Relaxed surfaces of BeGeN2 (Pmc21)

Miller indices refer to the conventional cell with roughly a = 3.0 Å, b = 5.1 Å, c = 4.8 Å. A slab's termination, or an adsorbate's site, needn't be the most stable one. Unless it was free, the lattice is the bulk crystal's, which may come from another functional.

A (010) slab (6 Be, 6 Ge and 12 N atoms), relaxed in r2SCAN+rVV10:
24
Lattice="2.9728 0 0 0 4.8262 0 0 0 27.6284" pbc="T T F"
N 0 3.135 7.021
Be 0 4.716 7.271
N 1.486 0.564 7.795
Ge 1.486 2.442 7.778
N 1.486 2.952 9.624
Ge 1.486 4.807 9.629
Be 0 2.425 10.421
N 0 0.657 10.481
Be 0 0.002 12.109
N 0 3.069 12.05
N 1.486 0.55 12.917
Ge 1.486 2.414 12.923
Ge 1.486 0.001 14.706
N 1.486 2.963 14.711
Be 0 2.415 15.519
N 0 0.656 15.578
N 0 3.07 17.147
Be 0 0.012 17.208
N 1.486 0.539 18.005
Ge 1.486 2.394 17.999
Ge 1.486 0.029 19.85
N 1.486 2.977 19.833
Be 0 2.303 20.358
N 0 0.722 20.608
